Relaxed surfaces of VP2O7 (P-1)

Miller indices refer to the conventional cell with roughly a = 5.1 Å, b = 6.6 Å, c = 7.9 Å, alpha = 69.5°, beta = 87.6°, gamma = 88.1°. A slab's termination, or an adsorbate's site, needn't be the most stable one. Unless it was free, the lattice is the bulk crystal's, which may come from another functional.

A (001) slab (28 O, 8 P and 4 V atoms), relaxed in r2SCAN+U with the first 12 atoms held:
40
Lattice="6.6163 0 0 -0.3409 10.2149 0 0 0 21.7393" pbc="T T F"
P 0.159 1.146 8.349
P -0.012 6.253 8.349
O 5.203 1.365 8.438
O 5.032 6.472 8.438
O 1.971 3.587 9.436
O 1.801 8.694 9.436
O 0.613 1.263 9.801
O 0.443 6.37 9.801
O 3.998 3.485 10.799
O 3.827 8.593 10.799
P 2.425 3.704 10.889
P 2.255 8.812 10.889
O 4.914 1.064 5.904
O 4.745 6.173 5.904
P 4.177 1.304 7.134
P 4.006 6.411 7.134
O 3.377 2.61 7.258
O 3.208 7.718 7.256
O 3.152 0.155 7.505
O 0.763 2.295 7.535
O 2.982 5.264 7.504
O 0.591 7.404 7.535
V 1.963 3.77 7.663
V 1.794 8.877 7.662
O 0.334 4.908 7.76
O 0.162 10.015 7.76
O 2.08 5.049 11.479
O 1.91 10.157 11.479
V 0.621 1.081 11.575
V 0.45 6.188 11.575
O 1.823 2.554 11.702
O 6.048 4.694 11.729
O 1.652 7.662 11.703
O 5.878 9.801 11.731
O 5.824 2.24 11.98
O 5.653 7.347 11.978
P 5.025 3.547 12.103
P 4.854 8.655 12.103
O 4.292 3.787 13.335
O 4.119 8.893 13.335

A (001) slab with OH added as an adsorbate (1 H, 29 O, 8 P and 4 V atoms, net moment 1 μB), relaxed in r2SCAN+U with the first 14 atoms held:
42
Lattice="6.6163 0 0 -0.3409 10.2149 0 0 0 21.7393" pbc="T T F"
O 4.914 1.064 5.904
O 4.745 6.173 5.904
P 4.177 1.304 7.134
P 4.006 6.411 7.134
O 3.377 2.61 7.258
O 3.208 7.718 7.256
O 3.152 0.155 7.505
O 0.763 2.295 7.535
O 2.982 5.264 7.504
O 0.591 7.404 7.535
V 1.963 3.77 7.663
V 1.794 8.877 7.662
O 0.334 4.908 7.76
O 0.162 10.015 7.76
P 0.149 1.146 8.314
O 5.19 1.32 8.409
P 0 6.254 8.365
O 5.027 6.424 8.41
O 2.001 3.606 9.491
O 1.898 8.792 9.494
O 0.61 1.246 9.773
O 0.453 6.388 9.807
O 3.992 3.542 10.935
P 2.428 3.749 10.948
O 3.869 8.788 10.991
P 2.28 8.884 10.968
O 6.043 4.741 11.549
O 2.106 5.12 11.488
O 2.232 0.007 11.564
V 0.631 1.141 11.569
V 0.452 6.22 11.732
O 1.7 7.711 11.728
O 1.805 2.611 11.764
O 5.674 7.368 11.881
O 5.926 9.849 11.884
O 5.84 2.301 12.015
P 5.086 3.638 12.139
P 4.922 8.697 12.219
O 4.469 3.967 13.417
O 0.748 6.045 13.433
O 4.297 8.754 13.53
H 1.622 5.864 13.817

A (001) slab with OH added as an adsorbate (1 H, 29 O, 8 P and 4 V atoms, net moment 1 μB), relaxed in r2SCAN+U with the first 14 atoms held:
42
Lattice="6.6163 0 0 -0.3409 10.2149 0 0 0 21.7393" pbc="T T F"
O 4.914 1.064 5.904
O 4.745 6.173 5.904
P 4.177 1.304 7.134
P 4.006 6.411 7.134
O 3.377 2.61 7.258
O 3.208 7.718 7.256
O 3.152 0.155 7.505
O 0.763 2.295 7.535
O 2.982 5.264 7.504
O 0.591 7.404 7.535
V 1.963 3.77 7.663
V 1.794 8.877 7.662
O 0.334 4.908 7.76
O 0.162 10.015 7.76
P 0.149 1.146 8.314
O 5.19 1.318 8.41
P -0.002 6.252 8.363
O 5.027 6.424 8.41
O 2.026 3.613 9.486
O 1.862 8.81 9.504
O 0.619 1.264 9.769
O 0.458 6.388 9.802
O 3.999 3.509 10.951
P 2.431 3.748 10.952
O 3.822 8.746 10.991
P 2.242 8.873 10.977
O 6.078 4.671 11.476
O 2.124 5.123 11.488
O 2.202 0.003 11.588
V 0.621 1.131 11.562
V 0.43 6.21 11.721
O 1.641 7.714 11.742
O 1.8 2.622 11.767
O 5.914 9.773 11.807
O 5.633 7.302 11.87
O 5.85 2.245 12.011
P 5.116 3.621 12.123
P 4.909 8.671 12.195
O 4.55 3.947 13.423
O 0.693 5.989 13.422
O 4.304 8.723 13.516
H 1.518 5.628 13.784

A (001) slab with O added as an adsorbate (29 O, 8 P and 4 V atoms), relaxed in r2SCAN+U with the first 14 atoms held:
41
Lattice="6.6163 0 0 -0.3409 10.2149 0 0 0 21.7393" pbc="T T F"
O 4.914 1.064 5.904
O 4.745 6.173 5.904
P 4.177 1.304 7.134
P 4.006 6.411 7.134
O 3.377 2.61 7.258
O 3.208 7.718 7.256
O 3.152 0.155 7.505
O 0.763 2.295 7.535
O 2.982 5.264 7.504
O 0.591 7.404 7.535
V 1.963 3.77 7.663
V 1.794 8.877 7.662
O 0.334 4.908 7.76
O 0.162 10.015 7.76
P 0.15 1.148 8.323
P -0.013 6.254 8.341
O 5.189 1.318 8.407
O 5.023 6.424 8.407
O 2.059 3.604 9.489
O 1.913 8.784 9.503
O 0.596 1.269 9.778
O 0.432 6.372 9.792
O 3.951 8.9 10.933
O 4.017 3.503 10.995
P 2.451 3.775 10.954
P 2.374 8.957 10.952
O 2.199 5.173 11.437
O 2.314 0.088 11.517
V 0.685 1.151 11.583
V 0.622 6.358 11.622
O 1.776 2.684 11.78
O 1.832 7.785 11.769
O 5.852 4.774 11.861
O 5.736 7.493 11.855
O 6.004 9.927 11.92
O 5.831 2.254 12.082
P 4.972 8.752 12.212
P 4.941 3.446 12.322
O 0.046 5.275 12.953
O 4.276 8.886 13.479
O 4.247 3.647 13.573

A (001) slab with O added as an adsorbate (29 O, 8 P and 4 V atoms), relaxed in r2SCAN+U with the first 14 atoms held:
41
Lattice="6.6163 0 0 -0.3409 10.2149 0 0 0 21.7393" pbc="T T F"
O 4.914 1.064 5.904
O 4.745 6.173 5.904
P 4.177 1.304 7.134
P 4.006 6.411 7.134
O 3.377 2.61 7.258
O 3.208 7.718 7.256
O 3.152 0.155 7.505
O 0.763 2.295 7.535
O 2.982 5.264 7.504
O 0.591 7.404 7.535
V 1.963 3.77 7.663
V 1.794 8.877 7.662
O 0.334 4.908 7.76
O 0.162 10.015 7.76
P -0.04 6.254 8.264
P 0.178 1.145 8.402
O 5.194 1.317 8.401
O 5.018 6.429 8.414
O 2.033 3.723 9.518
O 1.883 8.703 9.508
O 0.645 1.271 9.804
O 0.407 6.368 9.764
O 4.012 3.747 10.989
P 2.431 3.779 10.989
O 3.834 8.596 11.008
P 2.275 8.84 10.978
V 0.449 6.233 11.484
O 2.018 5.156 11.561
O 5.917 9.761 11.554
O 1.957 10.18 11.569
O 1.617 7.668 11.743
O 5.827 2.298 11.786
O 1.893 2.635 11.798
O 6.119 4.767 11.754
V 0.683 1.093 11.914
O 5.706 7.302 11.913
P 5.114 3.582 12.179
P 4.979 8.711 12.163
O 0.736 0.978 13.46
O 4.566 3.794 13.507
O 4.45 8.855 13.504

A (001) slab (28 O, 8 P and 4 V atoms, net moment 2 μB), relaxed in r2SCAN+U with the first 14 atoms held:
40
Lattice="6.6163 0 0 -0.3409 10.2149 0 0 0 21.7393" pbc="T T F"
O 4.914 1.064 5.904
O 4.745 6.173 5.904
P 4.177 1.304 7.134
P 4.006 6.411 7.134
O 3.377 2.61 7.258
O 3.208 7.718 7.256
O 3.152 0.155 7.505
O 0.763 2.295 7.535
O 2.982 5.264 7.504
O 0.591 7.404 7.535
V 1.963 3.77 7.663
V 1.794 8.877 7.662
O 0.334 4.908 7.76
O 0.162 10.015 7.76
P 0.151 1.144 8.322
P -0.019 6.253 8.322
O 5.191 1.319 8.409
O 5.021 6.425 8.409
O 2.059 3.665 9.506
O 1.894 8.771 9.505
O 0.632 1.273 9.764
O 0.461 6.383 9.763
O 4.021 3.578 11.003
P 2.446 3.74 10.99
O 3.854 8.685 11.005
P 2.278 8.847 10.989
V 0.631 1.098 11.565
O 2.071 5.098 11.57
V 0.461 6.206 11.564
O 1.903 10.205 11.568
O 1.83 2.59 11.764
O 6.121 4.63 11.757
O 1.661 7.697 11.761
O 5.953 9.737 11.761
O 5.854 2.185 11.987
O 5.686 7.29 11.987
P 5.113 3.553 12.223
P 4.944 8.66 12.226
O 4.494 3.713 13.526
O 4.326 8.816 13.529

A (001) slab with O2H added as an adsorbate (1 H, 30 O, 8 P and 4 V atoms, net moment 1 μB), relaxed in r2SCAN+U with the first 14 atoms held:
43
Lattice="6.6163 0 0 -0.3409 10.2149 0 0 0 21.7393" pbc="T T F"
O 4.914 1.064 5.904
O 4.745 6.173 5.904
P 4.177 1.304 7.134
P 4.006 6.411 7.134
O 3.377 2.61 7.258
O 3.208 7.718 7.256
O 3.152 0.155 7.505
O 0.763 2.295 7.535
O 2.982 5.264 7.504
O 0.591 7.404 7.535
V 1.963 3.77 7.663
V 1.794 8.877 7.662
O 0.334 4.908 7.76
O 0.162 10.015 7.76
P -0.021 6.254 8.323
P 0.162 1.147 8.35
O 5.193 1.317 8.405
O 5.019 6.426 8.408
O 2.094 3.663 9.498
O 1.877 8.742 9.504
O 0.617 1.264 9.788
O 0.426 6.362 9.783
O 3.92 8.683 10.908
O 4.097 3.706 10.972
P 2.516 3.773 10.963
P 2.343 8.824 10.951
O 2.076 5.085 11.568
V 0.484 6.242 11.59
O 2.005 10.165 11.578
V 0.737 1.128 11.653
O 1.979 2.557 11.714
O 1.736 7.672 11.75
O 5.948 9.883 11.776
O 6.098 4.82 11.935
O 5.929 2.35 11.96
O 5.717 7.447 12.102
P 4.937 8.757 12.194
P 5.119 3.604 12.253
H 2.729 0.163 13.388
O 4.17 9.068 13.4
O 4.412 3.734 13.516
O 1.085 1.016 13.706
O 2.201 0.514 14.167

A (001) slab with O2H added as an adsorbate (1 H, 30 O, 8 P and 4 V atoms, net moment 1 μB), relaxed in r2SCAN+U with the first 14 atoms held:
43
Lattice="6.6163 0 0 -0.3409 10.2149 0 0 0 21.7393" pbc="T T F"
O 4.914 1.064 5.904
O 4.745 6.173 5.904
P 4.177 1.304 7.134
P 4.006 6.411 7.134
O 3.377 2.61 7.258
O 3.208 7.718 7.256
O 3.152 0.155 7.505
O 0.763 2.295 7.535
O 2.982 5.264 7.504
O 0.591 7.404 7.535
V 1.963 3.77 7.663
V 1.794 8.877 7.662
O 0.334 4.908 7.76
O 0.162 10.015 7.76
P -0.023 6.254 8.317
P 0.168 1.145 8.358
O 5.197 1.316 8.411
O 5.018 6.427 8.408
O 2.112 3.673 9.494
O 1.802 8.729 9.492
O 0.635 1.297 9.794
O 0.425 6.357 9.78
O 3.828 8.586 10.877
P 2.272 8.822 10.936
O 4.072 3.662 11.012
P 2.479 3.776 10.973
O 2.079 5.12 11.549
O 5.901 9.782 11.487
O 1.976 10.198 11.514
V 0.441 6.244 11.582
V 0.662 1.125 11.678
O 1.911 2.605 11.745
O 1.633 7.711 11.768
O 6.126 4.71 11.897
O 5.878 2.229 11.959
O 5.66 7.385 12.076
P 4.922 8.753 12.09
P 5.112 3.573 12.251
O 4.214 9.129 13.316
H 2.693 0.032 13.379
O 1.016 0.869 13.493
O 4.484 3.649 13.558
O 2.078 0.361 14.097

A (001) slab (28 O, 8 P and 4 V atoms), relaxed in r2SCAN+U with the first 14 atoms held:
40
Lattice="6.6163 0 0 -0.3409 10.2149 0 0 0 21.7393" pbc="T T F"
O 4.914 1.064 5.904
O 4.745 6.173 5.904
P 4.177 1.304 7.134
P 4.006 6.411 7.134
O 3.377 2.61 7.258
O 3.208 7.718 7.256
O 3.152 0.155 7.505
O 0.763 2.295 7.535
O 2.982 5.264 7.504
O 0.591 7.404 7.535
V 1.963 3.77 7.663
V 1.794 8.877 7.662
O 0.334 4.908 7.76
O 0.162 10.015 7.76
P 0.152 1.147 8.324
P -0.018 6.255 8.323
O 5.191 1.318 8.408
O 5.021 6.425 8.408
O 2.076 3.65 9.501
O 1.904 8.758 9.501
O 0.619 1.261 9.77
O 0.451 6.367 9.769
O 4.06 3.692 10.989
P 2.479 3.774 10.977
O 3.888 8.803 10.986
P 2.308 8.883 10.976
V 0.652 1.169 11.579
O 2.061 5.1 11.562
V 0.485 6.276 11.577
O 1.888 10.207 11.562
O 1.914 2.58 11.744
O 1.744 7.687 11.742
O 6.07 4.854 11.898
O 5.898 9.961 11.897
O 5.907 2.391 11.995
O 5.735 7.496 11.983
P 5.093 3.66 12.261
P 4.923 8.765 12.257
O 4.409 3.812 13.532
O 4.24 8.912 13.529
